Relaxed structures: Ia-3 Dy2O3(110) on F-43m SiC(110)

1 cell of Dy2O3(110) on 6 of SiC(110), with [1-1-1] along [1-1-4]; the film is strained by +0.8% and +0.8% in the plane and −0.6% along its normal. The learned potential PET-MAD placed the film on the substrate, for up to three pairs of terminations. DFT then relaxed up to 6 Å on each side of the interface, with the rest of the substrate held and the rest of the film rigid, and the same atoms of each slab alone.

The interface (72 C, 40 Dy, 60 O and 72 Si atoms), relaxed in r2SCAN+rVV10:
244
Lattice="3.0762 8.7007 0 -9.2285 0 0 0 0 50.4" pbc="T T F"
C -6.155 1.129 7.317
C -3.079 1.129 7.317
C -0.002 1.129 7.317
C -6.155 5.479 7.317
C -3.079 5.479 7.317
C -0.002 5.479 7.317
Si -7.694 1.952 7.555
Si -4.618 1.952 7.555
Si -1.542 1.952 7.555
Si -4.618 6.303 7.555
Si -1.542 6.303 7.555
Si 1.534 6.303 7.555
Si -6.154 0.003 8.787
Si -3.077 0.003 8.787
Si -0.001 0.003 8.787
C -7.692 3.291 8.824
C -4.616 3.291 8.824
C -1.54 3.291 8.824
Si -6.154 4.353 8.787
Si -3.077 4.353 8.787
Si -0.001 4.353 8.787
C -4.616 7.641 8.824
C -1.54 7.641 8.824
C 1.536 7.641 8.824
C -6.154 1.085 10.368
C -3.078 1.085 10.368
C -0.002 1.085 10.368
Si -7.692 2.173 10.395
Si -4.616 2.173 10.395
Si -1.539 2.173 10.395
C -6.154 5.435 10.368
C -3.078 5.435 10.368
C -0.002 5.435 10.368
Si -4.616 6.523 10.395
Si -1.539 6.523 10.395
Si 1.537 6.523 10.395
Si -6.153 0.003 11.909
Si -3.077 0.003 11.909
Si -0.001 0.003 11.909
C -7.692 3.267 11.913
C -4.616 3.267 11.913
C -1.54 3.267 11.913
Si -6.153 4.353 11.909
Si -3.077 4.353 11.909
Si -0.001 4.353 11.909
C -4.616 7.617 11.913
C -1.54 7.617 11.913
C 1.536 7.617 11.913
C -6.152 1.088 13.448
C -3.076 1.088 13.448
C 0 1.088 13.448
Si -7.69 2.175 13.448
Si -4.614 2.175 13.448
Si -1.538 2.175 13.448
C -6.152 5.438 13.448
C -3.076 5.438 13.448
C 0 5.438 13.448
Si -4.614 6.526 13.448
Si -1.538 6.526 13.448
Si 1.538 6.526 13.448
Si -6.152 0 14.986
Si -3.076 0 14.986
Si 0 0 14.986
C -7.69 3.263 14.986
C -4.614 3.263 14.986
C -1.538 3.263 14.986
Si -6.152 4.35 14.986
Si -3.076 4.35 14.986
Si 0 4.35 14.986
C -4.614 7.613 14.986
C -1.538 7.613 14.986
C 1.538 7.613 14.986
C -6.152 1.088 16.524
C -3.076 1.088 16.524
C 0 1.088 16.524
Si -7.69 2.175 16.524
Si -4.614 2.175 16.524
Si -1.538 2.175 16.524
C -6.152 5.438 16.524
C -3.076 5.438 16.524
C 0 5.438 16.524
Si -4.614 6.526 16.524
Si -1.538 6.526 16.524
Si 1.538 6.526 16.524
Si -6.152 0 18.062
Si -3.076 0 18.062
Si 0 0 18.062
C -7.69 3.263 18.062
C -4.614 3.263 18.062
C -1.538 3.263 18.062
Si -6.152 4.35 18.062
Si -3.076 4.35 18.062
Si 0 4.35 18.062
C -4.614 7.613 18.062
C -1.538 7.613 18.062
C 1.538 7.613 18.062
C -6.158 1.105 19.571
C -3.07 1.083 19.628
C -0.001 1.083 19.614
Si -7.704 2.18 19.585
Si -4.603 2.171 19.602
Si -1.536 2.181 19.624
C -6.15 5.445 19.605
C -3.076 5.433 19.614
C -0.003 5.439 19.599
Si -4.61 6.527 19.608
Si -1.536 6.524 19.581
Si 1.53 6.534 19.617
Si -6.149 0.003 21.06
C -4.603 3.231 21.149
C -7.703 3.267 21.104
Si -6.142 4.323 21.102
Si -0.006 4.36 21.145
C -1.544 7.617 21.089
Si -0.017 0.009 21.177
C -1.538 3.253 21.173
Si -3.08 4.332 21.163
C -4.617 7.619 21.154
C 1.544 7.605 21.165
Si 0.009 8.697 21.191
C -6.171 1.164 22.591
Si -7.764 2.17 22.64
Si -1.572 6.491 22.598
C -0.024 1.083 22.739
Si -4.561 2.152 22.745
C -3.093 5.42 22.711
C -6.133 5.45 22.713
C 0 5.497 22.666
Si -4.588 6.525 22.709
C -3.051 1.048 22.83
Si -1.542 2.21 22.795
Si 1.559 6.551 22.753
Si -6.172 3.956 23.792
Si -3.118 8.524 23.758
C -1.625 7.611 24.009
C -7.768 3.298 24.066
Si -0.04 4.445 24.195
C -4.603 3.262 24.253
C -1.537 3.333 24.287
Si -3.076 4.318 24.289
C -4.58 7.649 24.298
C 1.641 7.56 24.309
Si -0.013 8.384 24.277
Si -6.136 8.697 24.314
O 0.244 5.211 25.679
O 0.037 0.898 25.754
O -3.255 5.237 25.799
Dy -5.532 5.716 25.85
O -0.323 8.614 25.959
Dy -2.315 7.359 26.211
Dy -2.153 1.761 26.298
Dy 0.98 3.122 26.369
O -6.307 4.018 26.914
O -0.922 3.186 27.255
O -6.352 0.074 27.543
Dy 0.819 6.908 27.452
O -6.054 6.749 27.599
O -3.51 2.611 27.865
Dy -8.621 0.206 27.962
Dy -2.349 4.5 28.033
O -1.367 6.603 28.017
O -1.669 0.258 28.15
Dy -5.668 2.29 28.205
O -7.905 2.203 28.4
O 1.144 5.857 29.492
Dy -2.676 7.69 29.578
O -3.52 5.521 29.691
Dy -5.781 5.891 29.748
Dy -2.646 1.551 29.779
O -1.433 3.432 29.796
O -4.853 1.016 29.939
O -6.062 3.708 29.95
O -4.875 8.049 29.928
Dy 0.804 3.605 30.023
O -1.811 0.186 31.331
Dy -2.275 4.682 31.412
O -1.665 6.945 31.417
O -7.827 2.048 31.558
Dy -5.558 2.369 31.648
Dy 0.595 6.72 31.649
O -3.288 2.694 31.74
Dy -8.841 0.059 31.884
O -6.373 6.497 31.88
O -0.075 4.556 31.967
Dy -2.682 1.142 33.27
O -6.238 3.739 33.339
O -3.164 5.365 33.347
O -5.023 1.056 33.435
Dy 0.796 3.175 33.506
Dy -2.286 7.533 33.506
O -4.497 7.953 33.576
O -0.471 1.288 33.672
Dy -5.355 5.772 33.741
O 0.049 7.632 33.664
O -0.218 4.45 35.046
O -3.023 2.339 35.132
Dy -5.36 2.516 35.127
O -6.619 6.866 35.272
Dy -8.634 0.196 35.363
Dy -2.482 4.542 35.363
O -7.572 2.225 35.454
Dy 0.395 6.571 35.599
O -1.941 6.747 35.596
O -4.747 4.638 35.68
Dy 0.392 3.316 36.985
O -0.465 1.137 37.15
O -5.01 1.458 37.063
O -4.492 7.805 37.055
Dy -2.676 1.556 37.222
Dy -5.76 5.916 37.22
O 0.061 8.031 37.291
O -1.799 3.724 37.379
O 1.275 5.35 37.387
Dy -2.28 7.95 37.456
Dy -8.425 0.341 38.848
O -7.822 2.596 38.844
O -4.872 4.545 38.753
O -1.674 6.394 39.008
Dy -5.559 2.363 39.062
Dy 0.589 6.73 39.073
O -6.37 7.058 39.149
O -3.299 2.146 39.335
Dy -2.703 4.402 39.286
O -6.213 0.191 39.41
Dy -5.786 5.534 40.719
O -0.118 1.053 40.77
O 1.143 5.418 40.822
O -0.074 8.094 40.814
Dy 0.77 3.212 40.962
Dy -2.259 7.521 41.043
O -6.118 3.282 41.056
O -1.469 3.605 41.066
O -3.542 5.631 41.121
Dy -2.358 1.453 41.343
O -6.357 0.171 42.442
O -6.115 6.766 42.476
Dy 0.834 6.952 42.506
Dy -8.696 0.23 42.679
Dy -2.513 4.577 42.653
O -3.675 2.684 42.772
O -1.248 6.305 42.821
Dy -5.851 2.169 42.855
O -1.617 0.263 43.047
O -8.015 2.417 42.986

The strained slab of Ia-3 Dy2O3(110) alone (40 Dy and 60 O atoms), relaxed in r2SCAN+rVV10:
100
Lattice="3.0762 8.7007 0 -9.2285 0 0 0 0 30.24" pbc="T T F"
O 0.015 1.052 6.584
O -0.246 8.268 6.635
Dy -5.781 5.378 6.652
O 1.246 5.377 6.701
O -3.597 5.768 6.832
Dy 0.794 3.155 6.854
O -6.092 3.335 6.943
Dy -2.249 7.506 6.867
Dy -2.142 1.397 7.029
O -1.316 3.494 7.008
O -6.335 0.107 8.199
Dy 0.781 6.868 8.214
O -6.093 6.669 8.339
Dy -8.603 0.187 8.521
O -3.529 2.49 8.486
Dy -2.529 4.513 8.457
O -1.449 6.58 8.617
Dy -5.718 2.221 8.806
O -1.614 0.314 8.857
O -8.061 2.376 8.85
O 1.117 5.841 10.23
Dy -2.695 7.654 10.217
O -1.431 3.474 10.254
Dy -2.673 1.595 10.426
O -3.549 5.505 10.355
Dy -5.761 5.918 10.436
O -6.087 3.699 10.488
O -4.875 0.997 10.594
O -4.856 8.084 10.576
Dy 0.781 3.633 10.654
O -1.815 0.199 11.952
Dy -2.279 4.695 12.033
O -1.67 6.959 12.038
O -7.832 2.061 12.179
Dy -5.563 2.383 12.269
Dy 0.59 6.734 12.27
O -3.293 2.708 12.361
Dy -8.846 0.072 12.505
O -6.378 6.511 12.501
O -0.079 4.569 12.588
Dy -2.687 1.155 13.891
O -6.243 3.753 13.961
O -3.168 5.379 13.969
O -5.028 1.07 14.056
Dy 0.792 3.188 14.127
Dy -2.29 7.547 14.127
O -4.502 7.967 14.198
O -0.476 1.302 14.293
O 0.044 7.646 14.285
Dy -5.359 5.786 14.362
Dy -5.364 2.529 15.748
O -0.222 4.464 15.667
O -3.028 2.353 15.753
O -6.624 6.88 15.893
Dy -8.639 0.209 15.984
Dy -2.486 4.556 15.984
O -7.576 2.239 16.075
Dy 0.391 6.585 16.22
O -1.946 6.761 16.217
O -4.751 4.651 16.301
Dy 0.387 3.33 17.607
O -5.015 1.471 17.684
O -4.497 7.818 17.677
O -0.47 1.151 17.771
Dy -2.681 1.569 17.843
Dy -5.765 5.929 17.841
O 0.056 8.044 17.912
O -1.804 3.738 18
O 1.27 5.364 18.008
Dy -2.285 7.964 18.077
O -4.877 4.559 19.375
Dy -8.43 0.355 19.469
O -7.827 2.61 19.465
O -1.679 6.408 19.629
Dy -5.564 2.377 19.683
Dy 0.584 6.743 19.694
O -6.374 7.072 19.77
Dy -2.708 4.416 19.907
O -6.217 0.204 20.031
O -3.304 2.159 19.956
Dy -5.791 5.548 21.34
O -0.123 1.066 21.391
O 1.139 5.431 21.443
O -0.079 8.108 21.435
Dy 0.765 3.226 21.583
O -6.122 3.296 21.677
O -1.474 3.619 21.687
O -3.547 5.645 21.743
Dy -2.263 7.534 21.664
Dy -2.362 1.466 21.964
O -6.361 0.185 23.063
O -6.12 6.779 23.097
Dy 0.83 6.966 23.127
Dy -8.701 0.243 23.3
Dy -2.518 4.591 23.274
O -3.68 2.698 23.393
O -1.252 6.318 23.442
Dy -5.856 2.183 23.477
O -8.02 2.431 23.607
O -1.621 0.277 23.668

The interface (72 C, 40 Dy, 60 O and 72 Si atoms), relaxed in r2SCAN+rVV10:
244
Lattice="3.0762 8.7007 0 -9.2285 0 0 0 0 50.4" pbc="T T F"
C -6.155 1.129 7.31
C -3.079 1.129 7.31
C -0.002 1.129 7.31
C -6.155 5.479 7.31
C -3.079 5.479 7.31
C -0.002 5.479 7.31
Si -7.694 1.952 7.547
Si -4.618 1.952 7.547
Si -1.542 1.952 7.547
Si -4.618 6.303 7.547
Si -1.542 6.303 7.547
Si 1.534 6.303 7.547
Si -6.154 0.003 8.779
Si -3.077 0.003 8.779
Si -0.001 0.003 8.779
C -7.692 3.291 8.816
C -4.616 3.291 8.816
C -1.54 3.291 8.816
Si -6.154 4.353 8.779
Si -3.077 4.353 8.779
Si -0.001 4.353 8.779
C -4.616 7.641 8.816
C -1.54 7.641 8.816
C 1.536 7.641 8.816
C -6.154 1.085 10.361
C -3.078 1.085 10.361
C -0.002 1.085 10.361
Si -7.692 2.173 10.387
Si -4.616 2.173 10.387
Si -1.539 2.173 10.387
C -6.154 5.435 10.361
C -3.078 5.435 10.361
C -0.002 5.435 10.361
Si -4.616 6.523 10.387
Si -1.539 6.523 10.387
Si 1.537 6.523 10.387
Si -6.153 0.003 11.901
Si -3.077 0.003 11.901
Si -0.001 0.003 11.901
C -7.692 3.267 11.905
C -4.616 3.267 11.905
C -1.54 3.267 11.905
Si -6.153 4.353 11.901
Si -3.077 4.353 11.901
Si -0.001 4.353 11.901
C -4.616 7.617 11.905
C -1.54 7.617 11.905
C 1.536 7.617 11.905
C -6.152 1.088 13.44
C -3.076 1.088 13.44
C 0 1.088 13.44
Si -7.69 2.175 13.44
Si -4.614 2.175 13.44
Si -1.538 2.175 13.44
C -6.152 5.438 13.44
C -3.076 5.438 13.44
C 0 5.438 13.44
Si -4.614 6.526 13.44
Si -1.538 6.526 13.44
Si 1.538 6.526 13.44
Si -6.152 0 14.978
Si -3.076 0 14.978
Si 0 0 14.978
C -7.69 3.263 14.978
C -4.614 3.263 14.978
C -1.538 3.263 14.978
Si -6.152 4.35 14.978
Si -3.076 4.35 14.978
Si 0 4.35 14.978
C -4.614 7.613 14.978
C -1.538 7.613 14.978
C 1.538 7.613 14.978
C -6.152 1.088 16.516
C -3.076 1.088 16.516
C 0 1.088 16.516
Si -7.69 2.175 16.516
Si -4.614 2.175 16.516
Si -1.538 2.175 16.516
C -6.152 5.438 16.516
C -3.076 5.438 16.516
C 0 5.438 16.516
Si -4.614 6.526 16.516
Si -1.538 6.526 16.516
Si 1.538 6.526 16.516
Si -6.152 0 18.054
Si -3.076 0 18.054
Si 0 0 18.054
C -7.69 3.263 18.054
C -4.614 3.263 18.054
C -1.538 3.263 18.054
Si -6.152 4.35 18.054
Si -3.076 4.35 18.054
Si 0 4.35 18.054
C -4.614 7.613 18.054
C -1.538 7.613 18.054
C 1.538 7.613 18.054
C -6.148 1.087 19.588
C -3.079 1.092 19.593
C -0.003 1.098 19.589
Si -7.685 2.179 19.598
Si -4.615 2.188 19.598
Si -1.544 2.186 19.602
C -6.152 5.435 19.605
C -3.082 5.445 19.601
C 0.004 5.436 19.592
Si -4.623 6.53 19.603
Si -1.539 6.517 19.59
Si 1.546 6.524 19.591
Si -0.009 0.013 21.124
C -7.67 3.258 21.14
C -4.616 3.267 21.126
C -1.56 3.283 21.138
Si 0.008 4.327 21.109
C -4.631 7.61 21.143
C -1.527 7.583 21.138
C 1.542 7.601 21.122
Si -3.076 8.671 21.096
Si 0.008 8.686 21.108
Si -6.142 4.363 21.169
Si -3.098 4.373 21.156
C -6.117 1.079 22.644
C -0.022 1.173 22.621
C -3.085 1.116 22.668
Si -7.664 2.156 22.695
Si -4.615 2.194 22.686
Si -1.559 2.229 22.72
C 0.036 5.412 22.692
C -3.107 5.472 22.733
Si -1.528 6.459 22.692
Si 1.562 6.512 22.689
C -6.152 5.44 22.761
Si -4.644 6.561 22.758
Si 0.059 4.021 23.932
Si -3.034 8.433 23.883
Si -0.014 8.49 23.929
Si -0.068 0.121 24.11
C -4.621 3.239 24.142
C 1.549 7.692 24.103
C -1.558 3.35 24.242
Si -3.148 4.288 24.223
C -1.505 7.535 24.241
C -4.662 7.787 24.2
C -7.646 3.156 24.265
Si -6.148 4.241 24.284
O -0.246 0.79 25.64
O -6.112 4.887 25.826
O -3.256 4.895 25.825
Dy 2.4 7.124 26.243
Dy -7.331 0.783 26.35
Dy -1.195 5.574 26.258
Dy -4.441 3.004 26.547
O -5.199 0.972 26.598
O 0.807 5.838 26.766
O -4.937 7.71 27.194
Dy -7.573 4.151 27.782
Dy -0.971 1.708 27.897
O -0.722 3.984 27.924
O -1.94 6.689 27.923
O 1.283 8.311 27.872
O -7.894 1.939 28.103
O -3.128 2.155 28.145
Dy -4.059 6.034 28.12
Dy -4.015 0.005 28.248
O -5.315 4.116 28.27
O 1.376 5.205 29.671
Dy -0.957 5.388 29.666
O -5.049 7.276 29.713
O -5.298 1.033 29.814
Dy -4.225 3.049 29.945
Dy 1.917 7.458 29.908
O -3.167 5.089 30.006
Dy -7.513 0.731 30.108
O -0.596 0.979 30.05
O -0.342 7.521 30.191
Dy -4.442 6.172 31.528
O -3.173 1.959 31.598
O -0.615 4.313 31.606
O -5.298 3.992 31.692
Dy -4.441 0.07 31.762
O -7.849 2.186 31.833
Dy -7.51 4.411 31.765
O -6.633 6.579 31.922
O -3.559 8.206 31.929
Dy -0.961 2.104 31.999
O -0.492 7.391 33.303
Dy -4.032 3.186 33.385
O -3.423 5.45 33.39
O -0.356 0.553 33.53
Dy -7.315 0.874 33.62
Dy -1.162 5.225 33.621
O -5.045 1.199 33.712
O -1.832 3.061 33.939
O 1.098 5.002 33.852
Dy 1.706 7.264 33.856
Dy -1.363 8.347 35.242
O -7.995 2.244 35.312
O -4.921 3.87 35.32
O -3.704 8.262 35.407
Dy -0.961 1.679 35.479
Dy -4.043 6.038 35.478
O -6.255 6.458 35.549
O -1.708 6.137 35.637
O 0.848 8.494 35.644
Dy -7.112 4.277 35.713
O -1.975 2.955 37.018
O -4.78 0.844 37.104
Dy -7.117 1.021 37.099
O 0.852 5.371 37.245
Dy -4.239 3.047 37.335
Dy 1.913 7.401 37.335
O -0.1 0.73 37.427
Dy -1.362 5.076 37.571
O -3.699 5.252 37.569
O -6.504 3.143 37.653
Dy -1.375 1.835 38.96
O -6.235 6.293 39.017
O -3.696 8.636 39.032
O 0.843 8.335 39.115
Dy -4.431 0.063 39.177
Dy -7.531 4.408 39.19
O -1.701 6.54 39.264
O -3.579 2.255 39.381
O -0.492 3.868 39.352
Dy -4.016 6.449 39.396
O -0.328 1.051 40.763
O -6.674 2.994 40.758
Dy 2.116 7.493 40.815
O -3.408 4.911 41
Dy -7.308 0.837 41.102
O 1.131 5.522 41.13
Dy -1.112 5.239 41.159
O -5.031 0.619 41.283
Dy -4.426 2.913 41.408
O -4.909 7.368 41.418
Dy -7.528 3.846 42.608
O -0.549 3.774 42.625
O 1.216 8.208 42.689
Dy -0.935 1.667 42.773
Dy -4.021 5.985 42.764
O -1.933 6.673 42.809
O -3.181 1.967 42.928
O -7.919 1.697 43.033
O -5.408 4.359 43
Dy -0.823 8.592 42.97

The strained slab of Ia-3 Dy2O3(110) alone (40 Dy and 60 O atoms), relaxed in r2SCAN+rVV10:
100
Lattice="3.0762 8.7007 0 -9.2285 0 0 0 0 30.24" pbc="T T F"
O -0.409 1.1 6.649
O -6.67 3.037 6.58
O -3.264 4.704 6.827
Dy 2.17 7.671 6.779
O 0.975 5.783 6.89
Dy -7.356 1.005 6.964
Dy -1.206 5.314 6.991
Dy -4.566 2.959 7.139
O -5.155 0.745 7.167
O -5.021 7.484 7.223
Dy -7.541 4.133 8.289
O -1.853 6.637 8.504
O -0.64 4.016 8.57
Dy -4.06 6.056 8.591
O 1.226 8.297 8.571
Dy -1.014 1.768 8.671
O -3.218 2.151 8.804
O -5.333 4.188 8.813
Dy -4.083 0.028 8.913
O -7.912 1.895 8.857
O -5.064 7.35 10.219
O 1.351 5.252 10.295
Dy -0.972 5.444 10.34
O -5.333 1.077 10.468
Dy -4.268 3.114 10.555
O -3.201 5.139 10.613
Dy 1.901 7.451 10.566
Dy -7.545 0.776 10.778
O -0.641 0.964 10.775
O -0.384 7.533 10.865
O -3.196 2.013 12.233
O -0.638 4.367 12.24
Dy -4.464 6.226 12.162
O -5.321 4.046 12.327
Dy -4.464 0.124 12.397
Dy -7.532 4.465 12.399
O -7.871 2.24 12.468
Dy -0.983 2.159 12.633
O -6.655 6.633 12.556
O -3.581 8.259 12.564
O -0.514 7.445 13.938
Dy -4.054 3.24 14.019
O -3.445 5.504 14.024
O -0.378 0.607 14.165
Dy -7.338 0.928 14.255
O -5.068 1.253 14.347
Dy -1.185 5.279 14.256
O 1.076 5.056 14.487
Dy 1.684 7.318 14.491
O -1.855 3.115 14.573
O -8.018 2.298 15.946
Dy -1.386 8.401 15.877
O -4.943 3.924 15.954
O -3.726 8.316 16.042
Dy -0.984 1.733 16.113
Dy -4.065 6.092 16.113
O -6.277 6.512 16.183
Dy -7.134 4.332 16.348
O -1.731 6.191 16.271
O 0.825 8.548 16.278
O -4.803 0.898 17.739
Dy -7.139 1.075 17.733
O -1.997 3.009 17.652
O 0.83 5.425 17.879
Dy -4.261 3.101 17.97
Dy 1.891 7.455 17.97
O -0.123 0.784 18.061
Dy -1.385 5.13 18.206
O -3.721 5.306 18.203
O -6.526 3.197 18.287
Dy -1.398 1.889 19.595
O -6.257 6.347 19.652
O 0.821 8.389 19.749
O -3.719 8.69 19.667
Dy -4.454 0.117 19.811
Dy -7.553 4.462 19.825
O -1.724 6.594 19.898
O -3.602 2.309 20.015
O -0.515 3.922 19.987
Dy -4.038 6.503 20.031
O -0.351 1.105 21.398
O -6.696 3.049 21.393
Dy 2.093 7.547 21.45
O -3.431 4.965 21.634
Dy -7.33 0.891 21.736
Dy -1.135 5.293 21.794
O 1.108 5.576 21.764
O -5.053 0.673 21.918
Dy -4.449 2.967 22.042
O -4.932 7.422 22.053
Dy -7.55 3.9 23.242
O -0.571 3.828 23.26
O 1.194 8.262 23.324
Dy -0.958 1.721 23.408
Dy -4.044 6.039 23.398
O -1.956 6.727 23.444
O -3.203 2.021 23.563
O -5.43 4.412 23.635
Dy -0.845 8.646 23.605
O -7.942 1.751 23.667
